Relaxed structures: C2/c SnNb2O6(100) on P42/mnm ZnF2(101)

1 cell of SnNb2O6(100) on 1 of ZnF2(101), with [010] along [010]; the film is strained by +1.5% and −4.0% in the plane and +1.3% along its normal. The learned potential PET-MAD placed the film on the substrate, for up to three pairs of terminations. DFT then relaxed up to 6 Å on each side of the interface, with the rest of the substrate held and the rest of the film rigid, and the same atoms of each slab alone.

The interface (28 F, 12 Nb, 36 O, 6 Sn and 14 Zn atoms), relaxed in r2SCAN+rVV10:
96
Lattice="4.683 0 0 0 5.6338 0 0 0 57.6" pbc="T T F"
F 0.94 0.797 6.842
F 1.398 3.614 6.84
Zn 2.195 2.051 7.626
Zn 0.142 4.866 7.629
F 3.269 0.369 8.299
F 3.755 3.182 8.299
F 1.424 1.882 9.471
F 0.917 4.696 9.471
Zn 2.375 0.238 10.166
Zn 4.647 3.054 10.167
F 3.765 1.421 10.961
F 3.259 4.24 10.96
F 1.418 0.152 11.991
F 0.924 2.969 11.991
Zn 0 1.331 12.779
Zn 2.341 4.148 12.779
F 3.265 2.51 13.568
F 3.76 5.327 13.568
F 0.924 1.228 14.594
F 1.418 4.045 14.594
Zn 2.341 2.407 15.383
Zn 0 5.224 15.383
F 3.265 0.769 16.171
F 3.76 3.585 16.171
F 1.418 2.304 17.198
F 0.924 5.121 17.198
Zn 2.341 0.665 17.986
Zn 0 3.482 17.986
F 3.76 1.844 18.774
F 3.265 4.661 18.774
F 1.433 0.571 19.799
F 0.91 3.393 19.811
Zn 0.017 1.758 20.591
Zn 2.325 4.549 20.595
F 3.799 0.073 21.268
F 3.253 2.91 21.385
F 0.937 1.632 22.415
F 1.504 4.516 22.475
Zn 4.606 5.585 23.085
Zn 2.44 2.736 23.256
F 3.349 1.135 23.892
F 3.962 3.924 23.925
Sn 0.953 3.26 25.508
O 0.093 4.917 26.359
O 4.26 2.173 26.501
O 2.096 3.737 27.419
O 1.96 1.019 27.541
Nb 3.303 2.418 28.043
Nb 0.81 5.306 28.015
O 4.145 0.697 28.949
O 4.594 3.536 28.962
O 1.81 5.075 29.904
O 2.292 2.279 29.961
Nb 0.92 3.324 30.838
Nb 3.146 0.506 30.853
O 4.556 1.878 31.312
O 4.188 4.694 31.313
O 2.381 0.924 32.518
O 1.682 3.735 32.517
Sn 0.902 0.009 33.772
Sn 3.162 2.823 33.772
O 1.684 1.913 35.028
O 2.378 4.728 35.028
O 4.19 0.959 36.228
O 4.556 3.775 36.233
Nb 0.921 2.343 36.697
Nb 3.144 5.16 36.695
O 1.747 0.519 37.584
O 2.316 3.339 37.584
O 4.66 2.166 38.608
O 4.084 4.986 38.611
Nb 0.802 0.341 39.5
Nb 3.262 3.158 39.499
O 2.215 1.726 39.962
O 1.846 4.541 39.963
O 0.04 0.771 41.168
O 4.024 3.583 41.167
Sn 0.821 2.671 42.422
Sn 3.244 5.491 42.422
O 4.025 1.761 43.678
O 0.036 4.576 43.678
O 1.848 0.807 44.878
O 2.214 3.623 44.883
Nb 3.262 2.191 45.347
Nb 0.803 5.008 45.345
O 4.122 0.409 46.232
O 4.592 3.246 46.282
O 2.252 1.972 47.243
O 1.814 4.78 47.233
Nb 3.072 0.284 48.165
Nb 0.915 3.018 48.188
O 4.434 1.681 48.664
O 4.313 4.593 48.775
O 2.142 0.481 49.72
O 1.668 3.392 49.818
Sn 0.651 5.019 50.666

The strained slab of C2/c SnNb2O6(100) alone (12 Nb, 36 O and 6 Sn atoms), relaxed in r2SCAN+rVV10:
54
Lattice="4.683 0 0 0 5.6338 0 0 0 38.4" pbc="T T F"
Sn 1.048 3.268 6.648
O 0.027 4.896 7.492
O 4.246 2.17 7.584
O 2.085 3.725 8.519
O 1.944 1.01 8.618
Nb 3.316 2.39 9.139
Nb 0.797 5.291 9.111
O 4.133 0.691 10.05
O 4.585 3.517 10.062
O 1.793 5.067 11.009
O 2.277 2.266 11.058
Nb 0.911 3.311 11.941
Nb 3.131 0.494 11.958
O 4.543 1.868 12.414
O 4.174 4.683 12.415
O 2.368 0.913 13.62
O 1.669 3.725 13.619
Sn 3.149 2.813 14.874
Sn 0.889 5.633 14.874
O 1.67 1.903 16.13
O 2.364 4.718 16.13
O 4.176 0.949 17.33
O 4.542 3.765 17.335
Nb 0.907 2.333 17.799
Nb 3.131 5.15 17.797
O 1.733 0.509 18.687
O 2.302 3.329 18.686
O 4.646 2.155 19.71
O 4.071 4.976 19.713
Nb 0.789 0.331 20.602
Nb 3.248 3.148 20.602
O 2.201 1.716 21.064
O 1.833 4.531 21.065
O 0.026 0.761 22.271
O 4.01 3.573 22.27
Sn 0.807 2.661 23.525
Sn 3.23 5.48 23.525
O 4.012 1.751 24.78
O 0.023 4.566 24.781
O 1.835 0.797 25.98
O 2.2 3.612 25.985
Nb 3.249 2.181 26.449
Nb 0.789 4.998 26.447
O 4.109 0.399 27.334
O 4.578 3.236 27.384
O 2.238 1.962 28.346
O 1.8 4.77 28.335
Nb 3.059 0.273 29.267
Nb 0.902 3.008 29.29
O 4.421 1.67 29.767
O 4.299 4.583 29.877
O 2.128 0.471 30.822
O 1.654 3.382 30.92
Sn 0.637 5.009 31.769
